Relaxed structures: R-3m KLuS2(10-14) on F-43m GaAs(110)

2 cells of KLuS2(10-14) on 3 of GaAs(110), with [1-210] along [1-10]; the film is strained by +1.7% and −0.9% in the plane and +0.2% along its normal. The learned potential PET-MAD placed the film on the substrate, for up to three pairs of terminations. DFT then relaxed up to 6 Å on each side of the interface, with the rest of the substrate held and the rest of the film rigid, and the same atoms of each slab alone.

The strained slab of R-3m KLuS2(10-14) alone (14 K, 14 Lu and 28 S atoms), relaxed in r2SCAN+rVV10:
56
Lattice="3.9949 0 0 0 16.9491 0 0 0 30.72" pbc="T T F"
S 0.003 2.103 6.505
K 2.001 4.603 6.488
S 0.002 10.578 6.504
K 2.001 13.077 6.487
Lu 2 0.434 6.931
S 0.003 7.062 6.891
Lu 1.999 8.908 6.931
S 0.003 15.536 6.891
S 2 0.346 9.485
S 2 8.821 9.485
K 0.001 2.797 9.573
Lu 0.002 6.971 9.579
K 0.003 11.272 9.572
Lu 0.002 15.446 9.579
S 2 5.188 9.767
S 2 13.662 9.766
S 0.003 7.056 12.266
S 0.003 15.53 12.266
K 2.001 0.979 12.472
Lu 2 5.214 12.472
K 2.001 9.453 12.472
Lu 2 13.689 12.472
S 0.001 3.375 12.679
S 0.001 11.849 12.679
S 2.001 5.269 15.157
S 2.001 13.743 15.157
Lu 0.002 3.427 15.362
K 0.003 7.666 15.362
Lu 0.002 11.902 15.362
K 0.003 16.141 15.362
S 1.999 1.588 15.569
S 1.999 10.062 15.569
S 0.003 3.481 18.047
S 0.003 11.956 18.047
Lu 2 1.64 18.252
K 2.001 5.879 18.252
Lu 2 10.114 18.252
K 2.001 14.353 18.252
S 0.001 8.275 18.459
S 0.001 16.75 18.459
S 2.001 1.68 20.962
S 2.001 10.155 20.962
K 0.004 4.056 21.16
S 1.999 6.492 21.231
Lu 0.002 8.356 21.155
K 0.004 12.53 21.16
S 1.999 14.967 21.231
Lu 0.002 16.831 21.155
Lu 1.998 6.391 23.799
S 0.005 8.262 23.834
Lu 1.998 14.866 23.799
S 0.005 16.737 23.834
K 2.004 2.244 24.215
S 0.001 4.723 24.219
K 2.004 10.719 24.215
S 0.001 13.197 24.219
